Monoclinic Sr6Si2SO from first principles

This crystal was derived from Sr3SiO (Imma; itself a constructed crystal) by replacing 50% of the O by S in an ordered pattern.

PBEsol: plane-wave DFT (VASP), gave the structure
HSE06: hybrid DFT (Quantum ESPRESSO), at the PBEsol geometry
MACE-MPA-0: machine-learned potential, relaxed for itself

Computing times, on virtual CPUs of a shared Intel Xeon server
Method | k-points | One run
PBEsol (VASP) | 5×5×5 | not given
r2SCAN (VASP) | 5×5×5 | not given
MS1 (VASP) | 5×5×5 | not given
HSE06 (Quantum ESPRESSO) | 3×3×3 | 15 min on 16 CPUs
B1WC (VASP) | 2×2×2 | not given
MACE-MPA-0 | n/a | under 1 s on 1 CPU
One run is the wall time to compute the 10-atom cell from scratch, at fixed geometry with those k-points, plus any analysis of its bands, orbitals and charges, which differs between methods. Semilocal runs correct the energies, forces and stresses of B1WC (VASP) for a coarse k-mesh, and a single run's time leaves them out.

A machine-learned potential finds that this structure, once disturbed, distorts and gains at least 37 meV per atom. The formation energy's elemental references include the S8 molecule.

The crystal is monoclinic (C2/m). Its primitive cell in JSON:
{"lattice_angstrom": [[-3.6673, 5.2379, 3.6083], [3.6673, -5.3658, 3.7895], [3.6673, 5.3658, -3.7895]], "species": ["S", "O", "Si", "Si", "Sr", "Sr", "Sr", "Sr", "Sr", "Sr"], "fractional": [[0.0, 0.0, 0.0], [0.5, 0.0, 0.5], [0.7622, 0.5181, 0.2441], [0.2378, 0.4819, 0.7559], [0.3659, 0.1038, 0.2621], [0.6341, 0.8962, 0.7379], [0.7924, 0.4741, 0.7979], [0.2076, 0.5259, 0.2021], [0.2076, 0.0055, 0.6817], [0.7924, 0.9945, 0.3183]]}

Property | PBEsol | HSE06 | MACE-MPA-0
Band gap (eV) | 0.59 | 1.10 | n/a
Formation energy (eV/atom) | −1.156 | n/a | −1.109
Volume per atom (Å³) | 28.76 | n/a | 29.52
Bulk modulus (GPa) | 41 | n/a | 36

In PBEsol the gap is direct; the valence edge is mainly Si p; the conduction edge is mainly Sr d.

At 0 K, PBEsol finds no imaginary vibration at the zone centre, though MACE-MPA-0 finds it unstable, with imaginary vibration in a supercell of 80 atoms (down to 46i cm⁻¹).